Relaxed surfaces of KBiO3 (Pn-3)

Miller indices refer to the conventional cell with roughly a = 10.0 Å. A slab's termination, or an adsorbate's site, needn't be the most stable one. Unless it was free, the lattice is the bulk crystal's, which may come from another functional.

A (100) slab (24 Bi, 24 K and 72 O atoms), relaxed in r2SCAN:
120
Lattice="10.038 0 0 0 10.038 0 0 0 35.6361" pbc="T T F"
K 3.883 2.915 7.511
K 3.712 7.052 7.581
O 4.862 0.582 8.313
O 5.12 9.208 8.366
O 2.19 4.959 8.507
Bi 9.982 4.899 8.607
O 7.82 5.282 8.555
O 4.933 5.019 8.769
K 8.032 8.273 8.834
O 3.457 2.802 10.053
O 6.627 2.819 10.083
Bi 6.556 4.962 10.122
O 10.032 6.372 10.116
O 9.957 3.6 10.218
Bi 3.355 4.958 10.22
O 3.314 7.134 10.188
O 6.448 7.115 10.278
Bi 5.052 1.499 10.417
Bi 4.899 8.44 10.535
O 6.442 9.944 10.689
O 3.556 10.031 10.742
O 4.972 4.927 11.57
K 8.429 1.561 11.779
O 2.062 4.947 11.844
O 7.835 4.993 11.798
Bi 9.958 5.03 11.813
K 1.496 8.515 11.813
O 5.013 1.717 12.518
K 2.239 2.252 12.454
O 4.908 8.283 12.621
K 7.479 7.532 12.777
O 9.907 3.398 13.108
O 10.033 6.673 13.089
O 7.091 0.032 13.687
K 6.567 3.526 13.738
O 2.85 10.013 13.694
Bi 4.967 0.019 13.776
K 3.302 6.456 13.758
O 9.992 0.025 13.91
O 1.605 2.162 15.232
Bi 9.996 3.434 15.241
O 1.347 5.05 15.245
O 8.588 5.047 15.238
Bi 1.56 0.03 15.32
Bi 8.384 0.028 15.318
O 8.343 2.159 15.266
Bi 9.984 6.649 15.258
O 1.589 7.927 15.253
O 8.346 7.928 15.296
O 4.995 1.422 15.372
O 4.963 8.662 15.393
O 9.994 0.035 16.716
K 3.405 3.424 16.819
K 6.519 6.64 16.842
Bi 4.98 0.025 16.976
O 2.831 0.083 16.978
O 7.124 10.016 16.985
O 10.033 3.404 17.372
O 9.964 6.687 17.389
K 7.493 2.535 17.826
K 2.474 7.554 17.81
O 4.945 1.668 18.247
O 5.014 8.423 18.264
O 2.105 4.997 18.651
Bi 9.999 5.044 18.66
O 7.85 5.102 18.658
K 1.5 1.621 18.794
K 8.424 8.443 18.817
O 4.975 5.054 18.92
O 9.982 3.643 20.243
O 3.327 2.909 20.34
Bi 3.365 5.047 20.318
Bi 6.579 5.049 20.316
O 10.015 6.441 20.264
O 3.569 0.028 20.398
O 6.366 0.031 20.391
Bi 4.965 1.63 20.378
O 6.608 2.908 20.383
O 3.324 7.178 20.37
O 6.624 7.181 20.404
Bi 4.977 8.453 20.395
O 4.973 5.044 21.726
K 8.321 1.437 21.878
O 7.869 4.994 21.942
Bi 9.986 5.038 21.86
O 2.072 5.051 21.949
K 1.548 8.545 21.898
O 5.014 1.654 22.547
O 4.888 8.417 22.528
K 2.46 2.513 22.859
O 9.927 3.264 23.015
O 10.032 6.736 23.118
K 7.258 7.271 23.182
Bi 4.939 0.011 23.823
K 6.515 3.496 23.823
O 2.816 10.012 23.838
O 7.081 9.966 23.792
K 3.41 6.58 23.857
O 9.991 9.946 24.066
O 1.423 4.925 24.947
O 8.575 5.012 24.894
Bi 9.918 3.421 25.101
Bi 0.033 6.518 25.219
O 1.429 2.096 25.358
O 8.333 2.115 25.448
O 4.938 8.619 25.418
Bi 8.374 9.977 25.416
O 5.013 1.353 25.52
Bi 1.537 9.981 25.514
O 1.608 7.838 25.553
O 8.476 7.821 25.583
K 3.013 3.254 26.802
O 9.952 0 26.867
Bi 4.963 9.918 27.029
O 2.801 0.263 27.082
O 7.209 9.978 27.13
O 0.101 4.189 27.271
O 9.881 5.601 27.323
K 8.731 2.033 28.055
K 8.902 7.934 28.125
